Relaxed structures: P42/mnm RuO2(100) on Pm-3m ZrRh3(110)

3 cells of RuO2(100) on 2 of ZrRh3(110), with [01-1] along [1-10]; the film is strained by +3.0% and +1.3% in the plane and −2.8% along its normal. The learned potential PET-MAD placed the film on the substrate, for up to three pairs of terminations. DFT then relaxed up to 6 Å on each side of the interface, with the rest of the substrate held and the rest of the film rigid, and the same atoms of each slab alone.

The interface (36 O, 30 Rh, 18 Ru and 10 Zr atoms), relaxed in r2SCAN+rVV10:
94
Lattice="0 5.5464 0 -7.8438 0 0 0 0 40.32" pbc="T T F"
Rh -5.883 1.417 7.011
Rh -1.961 1.417 7.011
Rh -5.88 4.128 7.009
Rh -1.958 4.128 7.009
Zr -3.922 0.002 8.231
Zr 0 0.002 8.231
Rh -3.921 2.775 8.268
Rh 0.001 2.775 8.268
Rh -5.882 1.377 9.645
Rh -1.96 1.377 9.645
Rh -5.883 4.171 9.646
Rh -1.961 4.171 9.646
Rh -3.922 0.001 11.025
Rh 0 0.001 11.025
Zr -3.923 2.776 11.021
Zr -0.001 2.776 11.021
Rh -5.883 1.387 12.398
Rh -1.961 1.387 12.398
Rh -5.883 4.16 12.398
Rh -1.961 4.16 12.398
Zr -3.922 0 13.784
Zr 0 0 13.784
Rh -3.922 2.773 13.784
Rh 0 2.773 13.784
Rh -5.881 1.378 15.164
Rh -1.963 1.381 15.169
Rh -5.886 4.16 15.171
Rh -1.963 4.162 15.161
Rh -7.819 0.004 16.516
Zr -3.971 2.742 16.465
Zr -7.799 2.774 16.57
Rh -3.966 5.534 16.634
Rh -2.007 4.133 17.828
Rh -2.015 1.416 17.862
Rh -5.878 1.386 17.987
Rh -5.827 4.168 17.963
Rh -3.825 2.97 19.216
Zr -0.157 5.415 19.19
Rh -0.115 2.624 19.299
Zr -3.578 0.135 19.713
O -6.922 4.004 20.494
O -1.764 0.072 20.661
O -4.454 1.813 20.72
Ru -2.503 1.872 21.491
Ru -5.152 3.657 21.46
Ru -7.699 0.056 21.689
O -0.667 1.7 22.336
O -3.332 3.496 22.283
O -5.86 5.364 22.272
O -3.31 0.709 22.825
O -0.735 4.348 22.827
O -5.928 2.586 22.892
Ru -5.101 0.944 23.679
Ru -7.717 2.797 23.71
Ru -2.518 4.617 23.651
O -6.914 1.153 24.539
O -1.706 2.999 24.534
O -4.305 4.857 24.521
O -1.697 0.224 24.982
O -4.302 2.085 25.008
O -6.919 3.944 25.013
Ru -7.744 0.004 25.856
Ru -2.514 1.847 25.852
Ru -5.12 3.707 25.857
O -0.711 1.623 26.705
O -3.326 3.471 26.705
O -5.941 5.32 26.705
O -3.329 0.699 27.162
O -5.943 2.547 27.162
O -0.714 4.396 27.162
Ru -5.122 0.923 28.021
Ru -7.736 2.772 28.021
Ru -2.507 4.621 28.021
O -6.918 1.158 28.875
O -1.689 3.007 28.875
O -4.303 4.856 28.875
O -1.691 0.234 29.345
O -4.305 2.083 29.345
O -6.92 3.932 29.345
Ru -7.736 0.004 30.199
Ru -2.507 1.853 30.199
Ru -5.121 3.702 30.199
O -0.715 1.615 31.061
O -3.329 3.464 31.061
O -5.944 5.313 31.061
O -3.304 0.721 31.543
O -5.919 2.57 31.543
O -0.69 4.419 31.543
Ru -5.17 0.859 32.383
Ru -7.785 2.708 32.383
Ru -2.555 4.556 32.383
O -6.801 1.329 33.285
O -1.571 3.178 33.285
O -4.186 5.026 33.285

The strained slab of P42/mnm RuO2(100) alone (36 O and 18 Ru atoms), relaxed in r2SCAN+rVV10:
54
Lattice="0 5.5464 0 -7.8438 0 0 0 0 25.92" pbc="T T F"
O -1.586 0.403 6.619
O -4.201 2.251 6.619
O -6.815 4.1 6.619
Ru -2.575 1.778 7.525
Ru -5.189 3.627 7.525
Ru -7.804 5.476 7.525
O -0.707 1.648 8.361
O -3.321 3.496 8.361
O -5.936 5.345 8.361
O -3.349 0.684 8.849
O -5.964 2.532 8.849
O -0.735 4.381 8.849
Ru -5.141 0.922 9.7
Ru -7.756 2.771 9.7
Ru -2.527 4.62 9.7
O -6.94 1.149 10.56
O -1.711 2.998 10.56
O -4.326 4.846 10.56
O -1.713 0.222 11.02
O -4.328 2.071 11.02
O -6.943 3.92 11.02
Ru -2.533 1.835 11.881
Ru -5.148 3.684 11.88
Ru -7.762 5.533 11.88
O -0.734 1.609 12.729
O -3.349 3.457 12.729
O -5.963 5.306 12.729
O -3.351 0.684 13.186
O -5.966 2.533 13.186
O -0.737 4.382 13.186
Ru -5.144 0.909 14.045
Ru -7.759 2.758 14.045
Ru -2.53 4.606 14.045
O -6.941 1.144 14.899
O -1.711 2.993 14.899
O -4.326 4.841 14.899
O -1.714 0.22 15.369
O -4.328 2.068 15.369
O -6.943 3.917 15.369
Ru -2.529 1.839 16.223
Ru -5.144 3.688 16.223
Ru -7.759 5.537 16.223
O -0.737 1.601 17.085
O -3.352 3.45 17.085
O -5.967 5.299 17.085
O -3.327 0.707 17.567
O -5.941 2.556 17.567
O -0.712 4.404 17.567
Ru -5.193 0.845 18.407
Ru -7.807 2.693 18.407
Ru -2.578 4.542 18.407
O -6.823 1.315 19.309
O -1.594 3.163 19.309
O -4.209 5.012 19.309

The interface (36 O, 30 Rh, 18 Ru and 10 Zr atoms), relaxed in r2SCAN+rVV10:
94
Lattice="0 5.5464 0 -7.8438 0 0 0 0 40.32" pbc="T T F"
Zr -7.842 2.772 7.13
Zr -3.92 2.772 7.13
Rh -7.843 5.54 7.058
Rh -3.921 5.54 7.058
Rh -5.882 1.383 8.303
Rh -1.96 1.383 8.303
Rh -5.883 4.156 8.304
Rh -1.961 4.156 8.304
Zr -3.923 0.001 9.739
Zr -0.001 0.001 9.739
Rh -3.922 2.772 9.715
Rh 0 2.772 9.715
Rh -5.883 1.387 11.113
Rh -1.961 1.387 11.113
Rh -5.883 4.156 11.114
Rh -1.961 4.156 11.114
Rh -3.922 0 12.492
Rh 0 0 12.492
Zr -3.922 2.773 12.492
Zr 0 2.773 12.492
Rh -5.883 1.387 13.879
Rh -1.961 1.387 13.879
Rh -5.883 4.16 13.879
Rh -1.961 4.16 13.879
Zr -7.834 0.007 15.244
Zr -3.938 0.001 15.243
Rh -3.92 2.783 15.274
Rh -0.005 2.767 15.283
Rh -5.893 1.451 16.605
Rh -1.933 4.124 16.601
Rh -1.946 1.38 16.662
Rh -5.926 4.161 16.67
Rh -3.936 0.039 17.964
Zr -3.893 2.805 18.032
Rh -7.828 5.509 18.018
Zr -0.058 2.768 18.262
Rh -5.808 1.313 19.173
Rh -2.04 4.366 19.194
Rh -2.03 1.363 19.399
Rh -5.881 4.023 19.436
O -0.5 2.29 20.412
O -5.778 0.103 20.718
O -3.232 3.926 20.695
Ru -6.542 1.983 21.44
Ru -3.937 0.098 21.464
Ru -1.325 3.804 21.522
O -4.74 1.789 22.23
O -7.326 3.652 22.202
O -2.092 5.47 22.27
O -7.364 0.852 22.778
O -2.159 2.644 22.761
O -4.722 4.536 22.811
Ru -1.301 1.058 23.617
Ru -3.942 2.898 23.6
Ru -6.532 4.769 23.614
O -3.124 1.271 24.461
O -5.738 3.135 24.462
O -0.497 4.975 24.462
O -5.731 0.366 24.932
O -0.504 2.213 24.931
O -3.11 4.05 24.925
Ru -3.935 0.123 25.782
Ru -6.55 1.978 25.786
Ru -1.323 3.823 25.784
O -4.751 1.745 26.634
O -7.366 3.594 26.634
O -2.137 5.443 26.634
O -7.369 0.821 27.091
O -2.139 2.67 27.091
O -4.754 4.519 27.091
Ru -1.318 1.046 27.951
Ru -3.932 2.895 27.951
Ru -6.547 4.743 27.951
O -3.114 1.281 28.804
O -5.729 3.13 28.804
O -0.499 4.978 28.804
O -5.731 0.357 29.275
O -0.502 2.205 29.275
O -3.116 4.054 29.275
Ru -3.932 0.127 30.129
Ru -6.547 1.976 30.129
Ru -1.317 3.825 30.129
O -4.755 1.738 30.991
O -7.369 3.587 30.991
O -2.14 5.436 30.991
O -7.344 0.844 31.472
O -2.115 2.693 31.472
O -4.73 4.541 31.472
Ru -1.366 0.981 32.312
Ru -3.981 2.83 32.312
Ru -6.596 4.679 32.312
O -2.997 1.452 33.215
O -5.612 3.3 33.215
O -0.382 5.149 33.215
